Relaxed structures: Fm-3m Pt(111) on P6/mmm Li3N(11-20)

7 cells of Pt(111) on 2 of Li3N(11-20), with [12-3] along [1-101]; the film is strained by +4.7% and −1.9% in the plane and −1.7% along its normal. The learned potential PET-MAD placed the film on the substrate, for up to three pairs of terminations. DFT then relaxed up to 6 Å on each side of the interface, with the rest of the substrate held and the rest of the film rigid, and the same atoms of each slab alone.

The interface (Li78N26Pt42), relaxed in r2SCAN+rVV10:
146
Lattice="3.8532 6.2538 0 -3.8532 6.2538 0 0 0 48" pbc="T T F"
Li -0.008 6.25 6.544
Li 3.845 6.25 6.544
Li -1.935 4.396 6.594
Li 1.918 4.396 6.594
Li -1.927 8.102 6.596
Li 1.927 8.102 6.596
N -1.938 6.251 6.829
N 1.915 6.251 6.829
Li -0.006 3.122 8.325
N 1.921 3.124 8.295
Li -0.006 9.376 8.325
N 1.921 9.377 8.295
Li -1.927 5.22 8.476
Li 1.926 5.22 8.476
Li -1.945 7.28 8.476
Li 1.908 7.28 8.476
Li -1.935 4.163 10.221
Li 1.918 4.163 10.221
Li -0.005 6.25 10.231
Li 3.849 6.25 10.231
Li -1.922 8.339 10.22
Li 1.931 8.339 10.22
N -1.933 6.253 10.26
N 1.921 6.253 10.26
N -1.927 3.127 12
Li 0 3.127 12
N 1.927 3.127 12
Li -1.927 5.212 12
Li 1.927 5.212 12
Li -1.927 7.296 12
Li 1.927 7.296 12
Li 0 9.381 12
Li 0 0 13.806
Li -1.927 4.169 13.806
Li 1.927 4.169 13.806
N -1.927 6.254 13.806
Li 0 6.254 13.806
N 1.927 6.254 13.806
Li -1.927 8.338 13.806
Li 1.927 8.338 13.806
N -1.927 3.127 15.611
Li 0 3.127 15.611
N 1.927 3.127 15.611
Li -1.927 5.212 15.611
Li 1.927 5.212 15.611
Li -1.927 7.296 15.611
Li 1.927 7.296 15.611
Li 0 9.381 15.611
Li 0 0 17.416
Li -1.927 4.169 17.416
Li 1.927 4.169 17.416
N -1.927 6.254 17.416
Li 0 6.254 17.416
N 1.927 6.254 17.416
Li -1.927 8.338 17.416
Li 1.927 8.338 17.416
N -1.927 3.127 19.221
Li 0 3.127 19.221
N 1.927 3.127 19.221
Li -1.927 5.212 19.221
Li 1.927 5.212 19.221
Li -1.927 7.296 19.221
Li 1.927 7.296 19.221
Li 0 9.381 19.221
Li 0 0 21.027
Li -1.927 4.169 21.027
Li 1.927 4.169 21.027
N -1.927 6.254 21.027
Li 0 6.254 21.027
N 1.927 6.254 21.027
Li -1.927 8.338 21.027
Li 1.927 8.338 21.027
N -1.927 3.127 22.832
Li 0 3.127 22.832
N 1.927 3.127 22.832
Li -1.927 5.212 22.832
Li 1.927 5.212 22.832
Li -1.927 7.296 22.832
Li 1.927 7.296 22.832
Li 0 9.381 22.832
Li -1.999 4.151 24.612
Li 1.96 4.159 24.628
N -1.928 6.256 24.619
Li -0.001 6.254 24.6
N 1.927 6.251 24.617
Li -1.947 8.345 24.631
Li 1.992 8.355 24.611
Li -0.001 0.001 24.669
N -1.921 3.124 26.426
Li -1.845 5.173 26.359
Li 1.88 5.192 26.403
Li -1.901 7.319 26.415
Li 1.858 7.337 26.36
N 1.925 3.126 26.467
Li 0.007 3.176 26.528
Li -0.002 9.332 26.565
N -1.896 6.181 28.044
N 1.894 6.314 28.039
Li -0.003 6.312 28.143
Li -2.077 4.23 28.212
Li 2.145 8.252 28.223
Li 2.08 4.299 28.307
Li -2.13 8.208 28.335
Li 0.001 12.473 28.299
Pt -1.52 5.889 30.089
Pt 1.532 6.559 30.095
Pt 0.754 3.953 30.39
Pt -0.712 8.472 30.377
Pt 1.907 9.355 30.448
Pt 0.21 1.344 30.467
Pt -0.225 11.081 30.452
Pt -0.19 6.88 32.471
Pt 1.464 2.471 32.63
Pt -0.813 4.266 32.605
Pt 1.961 5.143 32.582
Pt -2.935 6.056 32.624
Pt 2.479 7.8 32.646
Pt 0.314 9.601 32.693
Pt -0.189 2.735 34.832
Pt -2.382 4.528 34.843
Pt 0.354 5.427 34.791
Pt 3.121 6.301 34.831
Pt -1.813 7.208 34.822
Pt 0.9 8.08 34.84
Pt -1.312 9.898 34.851
Pt 0.39 1.227 37.029
Pt -1.812 3.014 37.029
Pt 0.941 3.907 37.029
Pt -1.261 5.694 37.029
Pt 1.491 6.587 37.029
Pt -0.711 8.374 37.029
Pt -0.16 11.054 37.029
Pt -0.677 4.178 39.235
Pt 2.075 5.071 39.235
Pt -2.879 5.965 39.235
Pt -0.127 6.858 39.235
Pt 2.626 7.752 39.235
Pt -2.329 8.645 39.235
Pt 0.424 9.538 39.235
Pt -0.089 2.659 41.478
Pt -2.291 4.446 41.478
Pt 0.462 5.339 41.478
Pt 3.214 6.233 41.478
Pt -1.74 7.126 41.478
Pt 1.012 8.019 41.478
Pt -1.19 9.806 41.478

The strained slab of Fm-3m Pt(111) alone (Pt42), relaxed in r2SCAN+rVV10:
42
Lattice="3.8532 6.2538 0 -3.8532 6.2538 0 0 0 25.6" pbc="T T F"
Pt 0.293 1.307 7.247
Pt 0.838 3.987 7.248
Pt -1.364 5.775 7.25
Pt 1.392 6.668 7.247
Pt -0.809 8.456 7.247
Pt 1.942 9.348 7.247
Pt -0.264 11.135 7.249
Pt 1.426 2.457 9.493
Pt -0.776 4.246 9.493
Pt 1.973 5.138 9.493
Pt -2.981 6.031 9.493
Pt -0.227 6.925 9.493
Pt 2.527 7.819 9.494
Pt 0.327 9.604 9.492
Pt -0.193 2.722 11.698
Pt -2.395 4.508 11.698
Pt 0.358 5.402 11.699
Pt 3.109 6.295 11.699
Pt -1.846 7.188 11.698
Pt 0.908 8.082 11.699
Pt -1.294 9.868 11.698
Pt 0.393 1.202 13.904
Pt -1.809 2.989 13.904
Pt 0.943 3.882 13.904
Pt -1.259 5.669 13.904
Pt 1.494 6.562 13.904
Pt -0.708 8.349 13.904
Pt -0.158 11.029 13.904
Pt -0.675 4.153 16.11
Pt 2.078 5.046 16.11
Pt -2.877 5.94 16.11
Pt -0.124 6.833 16.11
Pt 2.628 7.727 16.11
Pt -2.326 8.62 16.11
Pt 0.426 9.513 16.11
Pt -0.086 2.634 18.353
Pt -2.288 4.421 18.353
Pt 0.464 5.314 18.353
Pt 3.216 6.208 18.353
Pt -1.738 7.101 18.353
Pt 1.015 7.994 18.353
Pt -1.187 9.781 18.353
